Relaxed structures from a DFT study of the reaction O-H* + SnI4 → O-SnI3* + HI (first ligand exchange) on hydroxylated β-Ga2O3(010), with 5.8 terminal OH and 5.8 bridging OH per nm²

They can include metastable forms and reference structures, such as a clean host or a free molecule. Learned potentials proposed many of the starting structures, and made any amorphous part.

A slab (Ga48H32I4O88Sn), relaxed in r2SCAN+rVV10 with the first 64 atoms held:
173
Lattice="11.595 0 0 -2.9132 11.8541 0 0 0 30" pbc="T T F"
H 0.086 2.013 6
H 5.876 2.017 6.003
H 3.481 5.823 6.08
H 9.279 5.826 6.08
H 0.776 6.104 6.14
H 6.575 6.106 6.142
H 3.143 9.469 6.338
H 8.938 9.467 6.337
O 2.661 6.245 6.365
O 8.458 6.245 6.366
O -0.102 5.953 6.536
O 5.697 5.956 6.537
O 2.764 10.25 6.752
O 8.56 10.249 6.75
O -0.211 1.915 6.909
O 5.583 1.913 6.912
H -0.789 7.461 7.335
H 5.008 7.463 7.335
H 4.661 0.448 7.402
H 10.461 0.448 7.402
H -1.98 11.414 7.382
H 3.818 11.414 7.382
H 4.384 3.201 7.571
H 10.173 3.206 7.567
Ga 0.117 4.928 8.009
Ga 5.914 4.929 8.009
Ga 2.827 6.977 7.999
Ga 8.624 6.977 8
O 1.466 0.061 8.066
O 7.263 0.061 8.067
O -1.32 7.886 8.054
O 4.477 7.888 8.054
O 1.3 11.826 8.139
O 7.098 11.827 8.137
O 1.547 3.789 8.156
O 7.344 3.789 8.156
O 4.306 3.982 8.152
O 10.102 3.982 8.155
O 1.374 8.075 8.207
O 7.172 8.075 8.207
Ga 1.709 9.922 8.244
Ga 7.506 9.922 8.243
Ga 1.116 1.959 8.26
Ga 6.912 1.959 8.261
Ga 2.921 4.041 9.534
Ga 8.717 4.042 9.535
Ga 4.236 1.048 9.645
Ga 10.034 1.049 9.644
O 2.686 2.036 9.598
O 8.483 2.036 9.598
O 0.06 5.902 9.586
O 5.857 5.903 9.587
O 2.857 5.961 9.554
O 8.654 5.961 9.555
Ga -0.029 7.827 9.558
Ga 5.768 7.827 9.558
O 0.17 9.835 9.603
O 5.967 9.835 9.604
Ga -1.381 10.825 9.586
Ga 4.416 10.825 9.586
O 2.834 9.941 9.747
O 8.632 9.941 9.747
O 0.026 1.931 9.768
O 5.823 1.93 9.769
O -1.29 7.88 11.039
O 4.508 7.887 11.038
O 1.541 3.848 11.131
O 7.339 3.848 11.138
O 4.151 3.981 11.053
O 9.95 3.984 11.051
Ga -0.032 4.848 11.088
Ga 5.763 4.844 11.081
Ga 2.904 7.01 11.063
Ga 8.694 7.012 11.058
O 1.33 8.008 11.14
O 7.127 8.021 11.136
O 4.275 0.039 11.178
O 10.063 0.054 11.193
Ga 1.327 1.871 11.209
Ga 7.127 1.874 11.223
Ga 1.548 9.985 11.211
Ga 7.342 9.999 11.211
O -1.397 11.812 11.159
O 4.389 11.818 11.157
O 2.778 2.058 12.64
Ga 2.983 4.049 12.572
Ga 8.786 4.049 12.569
O 0.053 5.896 12.605
O 5.84 5.909 12.585
O 2.818 5.962 12.572
O 8.601 5.962 12.565
Ga -0.123 7.808 12.563
Ga 5.674 7.828 12.564
Ga 4.357 1.066 12.702
Ga 10.141 1.052 12.749
O 0.162 1.915 12.731
O 5.967 1.93 12.75
O 8.574 2.066 12.667
O 0.099 9.788 12.653
O 5.887 9.812 12.655
O 2.714 9.926 12.734
O 8.499 9.962 12.734
Ga -1.47 10.803 12.713
Ga 4.315 10.815 12.714
O 4.272 4.032 14.03
O 10.058 4.038 14.022
O -1.408 7.841 14.002
O 4.363 7.849 14.007
Ga 5.857 4.923 14.126
Ga 2.794 6.929 14.12
Ga 8.588 6.973 14.089
O 7.03 7.955 14.142
O 4.315 0.003 14.213
Ga 1.408 1.909 14.207
O 1.631 3.933 14.153
O 7.396 3.912 14.194
Ga 0.061 4.899 14.155
O 1.256 7.94 14.197
Ga 1.474 9.934 14.236
Ga 7.258 9.964 14.247
O 10.096 0.042 14.301
Ga 7.223 1.914 14.261
O -1.402 11.829 14.264
O 4.375 11.846 14.255
O 2.804 2.142 15.533
Ga -0.338 7.862 15.539
Ga 5.455 7.888 15.515
O 0.049 2.082 15.596
O 8.608 2.173 15.621
Ga 3.173 3.986 15.564
Ga 8.976 4.018 15.556
O 8.568 5.914 15.609
O 0.085 9.705 15.597
O 5.884 9.701 15.607
O 8.645 9.846 15.609
Ga 4.235 1.049 15.705
O 5.867 1.917 15.726
O 2.807 5.873 15.669
O 0.028 5.972 15.691
O 5.838 6.014 15.652
O 2.816 9.971 15.715
Ga 10.065 1.082 15.842
Ga -1.365 10.798 15.794
Ga 4.474 10.862 15.819
H 5.706 2.754 16.224
H 8.743 9.056 16.184
H 2.922 9.151 16.243
H 9.009 6.4 16.348
H 0.487 2.285 16.45
H -0.481 5.474 16.396
H 5.393 5.48 16.36
H 3.24 6.4 16.387
O 4.606 4.03 16.811
O -1.692 7.83 16.844
O 4.117 7.823 16.853
O 10.025 4.366 17.034
O 3.956 0.079 17.232
H 1.452 11.049 17.222
O -1.611 11.582 17.442
O 4.767 11.648 17.401
O 10.422 0.377 17.458
H 7.095 0.532 17.603
H 10.318 3.646 17.602
H -2.596 11.769 17.612
H 4.317 3.859 17.717
H -1.376 8.033 17.736
H 4.352 8.049 17.758
H 6.701 11.848 17.837
I 1.692 3.028 18.519
Sn 2.651 0.205 19.009
I 0.614 9.323 19.191
I 4.87 1.271 20.267
I -2.196 11.77 20.921

A slab (Ga48H32I4O88Sn), relaxed in r2SCAN+rVV10 with the first 64 atoms held:
173
Lattice="11.595 0 0 -2.9132 11.8541 0 0 0 30" pbc="T T F"
H 0.086 2.013 6
H 5.876 2.017 6.003
H 3.481 5.823 6.08
H 9.279 5.826 6.08
H 0.776 6.104 6.14
H 6.575 6.106 6.142
H 3.143 9.469 6.338
H 8.938 9.467 6.337
O 2.661 6.245 6.365
O 8.458 6.245 6.366
O -0.102 5.953 6.536
O 5.697 5.956 6.537
O 2.764 10.25 6.752
O 8.56 10.249 6.75
O -0.211 1.915 6.909
O 5.583 1.913 6.912
H -0.789 7.461 7.335
H 5.008 7.463 7.335
H 4.661 0.448 7.402
H 10.461 0.448 7.402
H -1.98 11.414 7.382
H 3.818 11.414 7.382
H 4.384 3.201 7.571
H 10.173 3.206 7.567
Ga 0.117 4.928 8.009
Ga 5.914 4.929 8.009
Ga 2.827 6.977 7.999
Ga 8.624 6.977 8
O 1.466 0.061 8.066
O 7.263 0.061 8.067
O -1.32 7.886 8.054
O 4.477 7.888 8.054
O 1.3 11.826 8.139
O 7.098 11.827 8.137
O 1.547 3.789 8.156
O 7.344 3.789 8.156
O 4.306 3.982 8.152
O 10.102 3.982 8.155
O 1.374 8.075 8.207
O 7.172 8.075 8.207
Ga 1.709 9.922 8.244
Ga 7.506 9.922 8.243
Ga 1.116 1.959 8.26
Ga 6.912 1.959 8.261
Ga 2.921 4.041 9.534
Ga 8.717 4.042 9.535
Ga 4.236 1.048 9.645
Ga 10.034 1.049 9.644
O 2.686 2.036 9.598
O 8.483 2.036 9.598
O 0.06 5.902 9.586
O 5.857 5.903 9.587
O 2.857 5.961 9.554
O 8.654 5.961 9.555
Ga -0.029 7.827 9.558
Ga 5.768 7.827 9.558
O 0.17 9.835 9.603
O 5.967 9.835 9.604
Ga -1.381 10.825 9.586
Ga 4.416 10.825 9.586
O 2.834 9.941 9.747
O 8.632 9.941 9.747
O 0.026 1.931 9.768
O 5.823 1.93 9.769
O -1.289 7.883 11.042
O 4.511 7.884 11.046
O 1.536 3.849 11.136
O 7.338 3.844 11.131
O 4.146 3.974 11.052
O 9.944 3.978 11.056
Ga -0.041 4.841 11.073
Ga 5.76 4.832 11.061
Ga 2.9 7.013 11.056
Ga 8.701 7.003 11.07
O 1.33 8.018 11.135
O 7.132 8.012 11.141
O 10.071 0.047 11.187
O 4.279 0.052 11.192
Ga 1.324 1.868 11.224
Ga 7.126 1.868 11.222
Ga 1.549 9.996 11.213
Ga 7.349 9.993 11.217
O -1.401 11.816 11.155
O 4.39 11.812 11.16
Ga 2.965 4.048 12.559
Ga 8.781 4.04 12.578
O 0.046 5.903 12.575
O 5.836 5.884 12.568
O 2.819 5.973 12.57
O 8.613 5.961 12.584
Ga -0.123 7.825 12.57
Ga 5.692 7.809 12.564
O 0.092 9.816 12.646
Ga 4.346 1.071 12.735
Ga 10.151 1.054 12.736
O 0.169 1.914 12.749
O 8.572 2.047 12.657
O 2.769 2.062 12.659
O 5.895 9.795 12.651
O 2.71 9.928 12.746
Ga -1.479 10.823 12.717
Ga 4.324 10.801 12.713
O 5.962 1.937 12.752
O 8.506 9.951 12.751
O 4.235 4.017 14.028
O 10.062 4.022 14.036
O 4.429 7.834 14.046
O -1.404 7.853 14.024
O 7.445 3.895 14.148
Ga 5.863 4.809 14.052
Ga 0.054 4.9 14.1
Ga 2.803 7.035 14.067
Ga 8.615 6.955 14.125
O 1.23 7.968 14.137
Ga 7.226 1.878 14.246
O 1.596 3.892 14.177
O 7.072 7.96 14.162
Ga 1.433 9.975 14.229
Ga 7.25 9.967 14.248
O 4.29 0.049 14.268
O 10.056 0.033 14.263
Ga 1.407 1.889 14.273
O -1.421 11.829 14.272
O 4.361 11.807 14.266
Ga 3.116 4.033 15.515
O 5.841 5.893 15.536
Ga 5.581 7.807 15.519
O 5.828 2.079 15.64
O 2.817 2.177 15.633
O 8.572 2.154 15.639
Ga 8.976 3.998 15.574
O 2.874 5.947 15.554
O 0.124 5.97 15.619
Ga -0.307 7.866 15.554
O 0.052 9.705 15.599
O 5.834 9.668 15.604
O 0.026 1.953 15.665
O 8.615 5.907 15.67
O 2.77 9.8 15.693
Ga 10.003 1.021 15.837
Ga 4.253 1.05 15.833
O 8.541 9.922 15.758
Ga -1.395 10.817 15.832
Ga 4.381 10.772 15.816
H -0.046 2.743 16.236
H -0.341 5.475 16.342
H 6.426 5.587 16.256
H 2.346 6.263 16.316
H 9.132 6.422 16.367
H 6.286 2.217 16.485
H 2.246 10.044 16.48
H 8.005 10.34 16.478
O 10.365 4.056 16.85
O -1.417 7.519 16.997
O 4.518 0.071 17.316
O 3.762 4.31 17.281
O 5.034 7.468 17.307
O 7.296 11.817 17.281
O -1.175 11.579 17.439
O 4.499 11.612 17.396
H -1.771 8.279 17.467
H 6.435 11.689 17.714
H 0.743 11.767 17.741
H 0.938 0.161 17.756
H 10.09 4.128 17.77
H 3.622 11.799 17.763
H 3.644 3.547 17.872
H 5.104 8.233 17.9
I 6.966 4.413 18.355
I 1.875 7.095 18.559
Sn 4.415 5.855 18.753
I 3.583 3.9 20.559
I 5.526 7.639 20.568

A slab (Ga48H32I4O88Sn), relaxed in r2SCAN+rVV10 with the first 64 atoms held:
173
Lattice="11.595 0 0 -2.9132 11.8541 0 0 0 30" pbc="T T F"
H 0.086 2.013 6
H 5.876 2.017 6.003
H 3.481 5.823 6.08
H 9.279 5.826 6.08
H 0.776 6.104 6.14
H 6.575 6.106 6.142
H 3.143 9.469 6.338
H 8.938 9.467 6.337
O 2.661 6.245 6.366
O 8.458 6.245 6.366
O -0.102 5.953 6.536
O 5.697 5.956 6.538
O 8.56 10.249 6.75
O 2.764 10.25 6.752
O -0.211 1.915 6.909
O 5.583 1.913 6.912
H -0.789 7.461 7.334
H 5.008 7.463 7.335
H 4.661 0.448 7.402
H 10.461 0.448 7.402
H -1.98 11.414 7.382
H 3.818 11.414 7.382
H 4.384 3.201 7.571
H 10.173 3.206 7.567
Ga 0.117 4.928 8.009
Ga 5.914 4.929 8.009
Ga 2.827 6.977 7.999
Ga 8.624 6.977 8
O 1.466 0.061 8.066
O 7.262 0.062 8.067
O -1.32 7.886 8.054
O 4.476 7.888 8.054
O 1.3 11.826 8.138
O 7.098 11.827 8.137
O 1.547 3.789 8.156
O 7.344 3.789 8.156
O 4.306 3.982 8.152
O 10.102 3.982 8.155
O 1.374 8.075 8.206
O 7.172 8.075 8.206
Ga 1.709 9.922 8.244
Ga 7.506 9.922 8.244
Ga 1.116 1.959 8.26
Ga 6.912 1.959 8.261
Ga 2.921 4.041 9.534
Ga 8.717 4.042 9.535
Ga 4.236 1.048 9.644
Ga 10.034 1.049 9.644
O 2.686 2.036 9.598
O 8.483 2.036 9.598
O 0.06 5.902 9.586
O 5.857 5.903 9.587
O 2.857 5.961 9.554
O 8.654 5.961 9.554
Ga -0.03 7.827 9.558
Ga 5.768 7.827 9.558
O 0.17 9.834 9.603
O 5.967 9.835 9.604
Ga -1.381 10.825 9.586
Ga 4.416 10.825 9.586
O 2.834 9.941 9.747
O 8.632 9.941 9.747
O 0.026 1.931 9.768
O 5.823 1.93 9.769
O 4.149 3.982 11.045
O -1.291 7.88 11.046
O 4.509 7.883 11.043
O 1.542 3.849 11.131
O 7.342 3.848 11.136
O 9.945 3.98 11.052
Ga -0.036 4.839 11.07
Ga 5.763 4.838 11.069
Ga 2.899 7.008 11.07
Ga 8.7 6.997 11.082
O 1.327 8.014 11.137
O 7.132 8.012 11.143
O 4.401 11.817 11.147
O 4.273 0.05 11.194
O 10.073 0.045 11.188
Ga 1.332 1.87 11.218
Ga 7.129 1.872 11.209
Ga 1.542 9.991 11.205
Ga 7.35 9.989 11.216
O -1.402 11.815 11.154
Ga 8.787 4.048 12.573
Ga 2.979 4.055 12.559
O 0.033 5.893 12.576
O 5.862 5.896 12.572
O 2.816 5.975 12.591
O 8.619 5.965 12.609
Ga -0.126 7.812 12.577
Ga 5.682 7.811 12.568
O 0.09 9.809 12.65
Ga 4.352 1.061 12.742
Ga 10.155 1.055 12.734
O 0.172 1.919 12.739
O 5.967 1.921 12.727
O 2.778 2.058 12.655
O 8.577 2.052 12.653
O 5.897 9.795 12.655
O 2.698 9.949 12.735
O 8.509 9.943 12.748
Ga -1.479 10.819 12.712
Ga 4.323 10.794 12.681
O 4.276 4.015 13.992
O 10.072 3.984 14.026
O 4.414 7.843 14.023
O -1.406 7.852 14.039
Ga 0.059 4.884 14.098
Ga 5.877 4.873 14.088
Ga 2.811 6.983 14.135
O 1.236 7.941 14.147
Ga 1.416 1.904 14.248
Ga 7.227 1.893 14.211
O 1.627 3.921 14.154
O 7.445 3.896 14.171
Ga 8.611 6.955 14.164
O 7.063 7.96 14.186
Ga 1.425 9.964 14.216
Ga 7.266 9.954 14.249
O 4.359 11.817 14.226
O 4.291 0.048 14.301
O 10.069 0.024 14.26
O -1.421 11.832 14.26
Ga 3.181 4.031 15.51
Ga 5.524 7.837 15.546
O 0.033 1.981 15.634
O 5.84 2.03 15.586
O 8.567 2.099 15.64
O 2.772 2.187 15.614
Ga 8.982 3.965 15.553
O 0.097 5.94 15.615
O 5.932 5.938 15.592
Ga -0.284 7.85 15.551
O 0.075 9.702 15.591
O 5.858 9.703 15.634
O 2.811 9.782 15.607
O 2.845 5.923 15.67
O 8.666 5.873 15.689
O 8.572 9.916 15.749
Ga 4.381 10.759 15.728
Ga 10.044 1.017 15.823
Ga 4.24 1.121 15.808
Ga -1.37 10.809 15.812
H -0.047 2.759 16.219
H 5.819 2.796 16.197
H 5.479 5.461 16.332
H -0.346 5.477 16.361
H 3.402 6.402 16.36
H 9.165 6.369 16.396
H 2.398 9.623 16.485
H 8.044 10.306 16.486
O 4.51 4.074 16.814
O 10.303 3.992 16.888
H 7.378 0.917 16.976
O 4.492 7.449 17.018
O -1.33 7.519 17.033
O 4.245 11.848 17.217
O 7.424 11.845 17.279
O -1.086 11.602 17.404
O 4.386 0.447 17.511
H 4.172 8.14 17.61
H -1.54 8.261 17.605
H 1.056 0.232 17.723
H 4.325 3.931 17.747
H 3.474 0.166 17.79
H 9.98 3.887 17.79
H 6.714 11.774 17.933
I 6.933 2.875 18.879
I 2.112 9.293 18.864
Sn 5.926 0.163 19.048
I 5.294 11.216 20.419
I 4.068 0.836 20.949

A slab (Ga48H31I3O88Sn), relaxed in r2SCAN+rVV10 with the first 64 atoms held:
171
Lattice="11.595 0 0 -2.9132 11.8541 0 0 0 30" pbc="T T F"
H 0.086 2.013 6
H 5.876 2.017 6.003
H 3.481 5.823 6.08
H 9.279 5.826 6.08
H 0.776 6.104 6.14
H 6.575 6.106 6.142
H 3.143 9.469 6.338
H 8.938 9.467 6.337
O 2.661 6.245 6.365
O 8.458 6.245 6.366
O -0.102 5.953 6.536
O 5.697 5.956 6.537
O 2.764 10.25 6.752
O 8.56 10.249 6.75
O -0.211 1.915 6.909
O 5.583 1.913 6.912
H -0.789 7.461 7.335
H 5.008 7.463 7.335
H 4.661 0.448 7.402
H 10.461 0.448 7.402
H -1.98 11.414 7.382
H 3.818 11.414 7.382
H 4.384 3.201 7.571
H 10.173 3.206 7.567
Ga 0.117 4.928 8.009
Ga 5.914 4.929 8.009
Ga 2.827 6.977 7.999
Ga 8.624 6.977 8
O 1.466 0.061 8.066
O 7.263 0.061 8.067
O -1.32 7.886 8.054
O 4.477 7.888 8.054
O 1.3 11.826 8.139
O 7.098 11.827 8.137
O 1.547 3.789 8.156
O 7.344 3.789 8.156
O 4.306 3.982 8.152
O 10.102 3.982 8.155
O 1.374 8.075 8.207
O 7.172 8.075 8.207
Ga 1.709 9.922 8.244
Ga 7.506 9.922 8.243
Ga 1.116 1.959 8.26
Ga 6.912 1.959 8.261
Ga 2.921 4.041 9.534
Ga 8.717 4.042 9.535
Ga 4.236 1.048 9.645
Ga 10.034 1.049 9.644
O 2.686 2.036 9.598
O 8.483 2.036 9.598
O 0.06 5.902 9.586
O 5.857 5.903 9.587
O 2.857 5.961 9.554
O 8.654 5.961 9.555
Ga -0.029 7.827 9.558
Ga 5.768 7.827 9.558
O 0.17 9.835 9.603
O 5.967 9.835 9.604
Ga -1.381 10.825 9.586
Ga 4.416 10.825 9.586
O 2.834 9.941 9.747
O 8.632 9.941 9.747
O 0.026 1.931 9.768
O 5.823 1.93 9.769
O -1.293 7.887 11.036
O 4.509 7.871 11.045
O 1.542 3.848 11.13
O 7.338 3.856 11.137
O 4.158 3.987 11.05
O 9.942 3.98 11.054
Ga -0.039 4.836 11.067
Ga 5.768 4.86 11.103
Ga 2.894 7.009 11.057
Ga 8.7 7.003 11.072
O 1.329 8.017 11.135
O 7.127 8.007 11.137
O 4.276 0.05 11.187
O 10.068 0.048 11.187
Ga 1.327 1.872 11.219
Ga 7.124 1.876 11.216
Ga 1.546 9.995 11.21
Ga 7.345 9.992 11.21
O -1.401 11.819 11.153
O 4.393 11.816 11.155
Ga 2.993 4.045 12.555
Ga 8.77 4.054 12.576
O 0.043 5.904 12.564
O 5.843 5.888 12.638
O 2.811 5.962 12.569
O 8.616 5.97 12.594
Ga -0.131 7.825 12.563
Ga 5.684 7.803 12.563
O 0.089 9.814 12.637
O 5.89 9.788 12.645
Ga 4.351 1.07 12.725
Ga 10.143 1.066 12.73
O 0.167 1.918 12.739
O 5.964 1.934 12.742
O 2.778 2.068 12.66
O 8.564 2.062 12.653
O 2.707 9.938 12.741
O 8.507 9.938 12.736
Ga -1.482 10.818 12.708
Ga 4.323 10.804 12.704
O 4.275 4.034 14.037
O 10.059 4.004 14.017
O 4.395 7.842 14.032
O -1.414 7.867 14.016
Ga 0.048 4.888 14.08
Ga 2.788 6.999 14.076
Ga 8.614 6.954 14.147
O 1.236 7.971 14.132
O 10.062 0.02 14.241
Ga 7.221 1.893 14.23
O 1.604 3.892 14.155
O 7.428 3.927 14.193
Ga 5.869 4.909 14.215
O 7.056 7.946 14.156
Ga 1.433 9.978 14.22
Ga 7.247 9.959 14.224
O 4.366 11.816 14.249
O 4.275 0.053 14.256
Ga 1.396 1.886 14.261
O -1.429 11.828 14.261
Ga 3.113 4.015 15.475
Ga 5.553 7.844 15.5
Ga -0.29 7.864 15.524
O 5.831 2.035 15.625
O 8.593 2.132 15.596
O 2.794 2.177 15.641
Ga 8.98 3.984 15.566
O 2.755 5.898 15.573
O 0.096 5.966 15.575
O 0.05 9.713 15.578
O 5.82 9.682 15.588
O 0.03 1.941 15.654
O 8.663 5.898 15.686
O 2.737 9.869 15.725
O 8.547 9.891 15.715
Ga 10.014 0.999 15.817
Ga 4.238 1.056 15.815
O 5.838 5.961 15.758
Ga -1.404 10.805 15.813
Ga 4.376 10.798 15.8
H -0.084 2.75 16.199
H -0.346 5.472 16.307
H 3.132 6.398 16.327
H 9.186 6.401 16.378
H 6.281 2.194 16.472
H 8.011 10.241 16.464
H 2.2 10.256 16.452
O 10.415 4.022 16.811
O 4.315 7.444 17.021
O -1.278 7.502 17.034
O 4.104 4.233 17.11
O 4.467 0.052 17.297
O 7.305 11.82 17.28
O -1.217 11.546 17.437
O 4.494 11.606 17.401
H -1.666 8.246 17.503
H 0.878 0.105 17.74
H 10.138 4.059 17.732
H 4.14 8.12 17.689
H 0.678 11.744 17.694
H 6.442 11.675 17.703
Sn 5.482 5.748 17.799
H 3.619 11.823 17.751
H 3.783 3.727 17.869
I 7.258 3.666 18.373
I 7.216 7.821 18.524
I 3.951 5.736 20.096

A slab (Ga48H31I3O88Sn), relaxed in r2SCAN+rVV10 with the first 64 atoms held:
171
Lattice="11.595 0 0 -2.9132 11.8541 0 0 0 30" pbc="T T F"
H 0.086 2.013 6
H 5.876 2.017 6.003
H 3.481 5.823 6.08
H 9.279 5.826 6.08
H 0.776 6.104 6.14
H 6.575 6.106 6.142
H 3.143 9.469 6.338
H 8.938 9.467 6.337
O 2.661 6.245 6.365
O 8.458 6.245 6.366
O -0.102 5.953 6.536
O 5.697 5.956 6.537
O 2.764 10.25 6.752
O 8.56 10.249 6.75
O -0.211 1.915 6.909
O 5.583 1.913 6.912
H -0.789 7.461 7.335
H 5.008 7.463 7.335
H 4.661 0.448 7.402
H 10.461 0.448 7.402
H -1.98 11.414 7.382
H 3.818 11.414 7.382
H 4.384 3.201 7.571
H 10.173 3.206 7.567
Ga 0.117 4.928 8.009
Ga 5.914 4.929 8.009
Ga 2.827 6.977 7.999
Ga 8.624 6.977 8
O 1.466 0.061 8.066
O 7.263 0.061 8.067
O -1.32 7.886 8.054
O 4.477 7.888 8.054
O 1.3 11.826 8.139
O 7.098 11.827 8.137
O 1.547 3.789 8.156
O 7.344 3.789 8.156
O 4.306 3.982 8.152
O 10.102 3.982 8.155
O 1.374 8.075 8.207
O 7.172 8.075 8.207
Ga 1.709 9.922 8.244
Ga 7.506 9.922 8.243
Ga 1.116 1.959 8.26
Ga 6.912 1.959 8.261
Ga 2.921 4.041 9.534
Ga 8.717 4.042 9.535
Ga 4.236 1.048 9.645
Ga 10.034 1.049 9.644
O 2.686 2.036 9.598
O 8.483 2.036 9.598
O 0.06 5.902 9.586
O 5.857 5.903 9.587
O 2.857 5.961 9.554
O 8.654 5.961 9.555
Ga -0.029 7.827 9.558
Ga 5.768 7.827 9.558
O 0.17 9.835 9.603
O 5.967 9.835 9.604
Ga -1.381 10.825 9.586
Ga 4.416 10.825 9.586
O 2.834 9.941 9.747
O 8.632 9.941 9.747
O 0.026 1.931 9.768
O 5.823 1.93 9.769
O 4.152 3.978 11.049
O -1.297 7.873 11.041
O 4.513 7.879 11.048
O 1.543 3.848 11.131
O 7.341 3.854 11.133
O 9.945 3.987 11.056
Ga -0.032 4.838 11.067
Ga 5.761 4.846 11.082
Ga 2.904 7.009 11.064
Ga 8.692 6.988 11.095
O 1.328 8.012 11.133
O 7.127 8.003 11.142
O 4.273 0.045 11.183
O 10.075 0.047 11.187
Ga 1.328 1.874 11.216
Ga 7.131 1.873 11.215
Ga 1.547 9.99 11.205
Ga 7.346 9.984 11.208
O -1.405 11.819 11.151
O 4.398 11.817 11.152
O 2.776 2.056 12.642
Ga 2.993 4.05 12.569
Ga 8.777 4.057 12.568
O 0.048 5.893 12.574
O 5.839 5.886 12.599
O 2.82 5.968 12.578
O 8.618 5.973 12.637
Ga -0.131 7.81 12.554
Ga 5.684 7.803 12.584
O 0.086 9.799 12.643
O 5.899 9.797 12.643
Ga 4.356 1.071 12.716
Ga 10.153 1.059 12.732
O 5.972 1.925 12.742
O 8.579 2.061 12.651
O 2.708 9.947 12.73
O 8.502 9.932 12.736
Ga -1.486 10.806 12.696
Ga 4.327 10.804 12.702
O 0.17 1.93 12.751
O 4.282 3.982 14.02
O 10.072 4.008 14.034
O -1.409 7.832 14.037
O 4.397 7.875 14.028
Ga 0.08 4.857 14.08
Ga 5.858 4.883 14.138
Ga 2.813 6.992 14.103
O 1.248 7.974 14.125
O 4.276 0.052 14.242
Ga 1.445 1.886 14.23
Ga 7.234 1.882 14.228
O 1.64 3.893 14.152
O 7.421 3.899 14.155
Ga 8.593 6.954 14.218
O 7.03 7.93 14.184
Ga 1.442 9.988 14.207
Ga 7.226 9.957 14.219
O -1.411 11.81 14.245
O 4.402 11.817 14.244
O 10.102 0.037 14.263
Ga 3.169 4.021 15.537
Ga 8.921 4.013 15.508
Ga -0.23 7.852 15.467
O 2.823 2.154 15.612
O 8.647 2.17 15.605
O 2.804 5.925 15.603
O 0.131 5.969 15.565
Ga 5.48 7.855 15.578
O 0.061 9.699 15.617
O 5.852 9.716 15.589
O 8.603 9.793 15.627
O 0.122 1.989 15.72
O 5.913 1.967 15.711
O 5.849 5.935 15.666
O 2.739 9.911 15.678
Ga 4.268 1.045 15.807
Ga 10.081 1.041 15.82
O 8.651 5.901 15.76
Ga -1.411 10.788 15.791
Ga 4.391 10.79 15.804
H -0.221 5.475 16.332
H 3.287 6.438 16.318
H 5.319 5.449 16.361
H 0.675 1.689 16.467
H 6.465 1.687 16.469
H 8.112 9.783 16.468
H 2.204 10.175 16.452
O 4.193 7.708 16.917
O 4.173 4.352 17.041
O 10.169 4.408 17.015
O -1.189 7.625 17.112
O 4.386 0.047 17.309
O -1.435 11.747 17.321
O 4.408 11.828 17.29
O 10.227 0.15 17.374
H 4.593 3.605 17.475
H 10.336 3.741 17.694
H -2.319 11.71 17.725
H 0.597 11.823 17.719
H 9.347 0.018 17.759
Sn 9.023 6.119 17.802
H 4.575 7.472 17.768
H 3.583 11.729 17.785
H -0.894 8.161 17.86
I 7.271 4.044 18.525
I 7.301 8.204 18.455
I -1.005 6.052 20.075
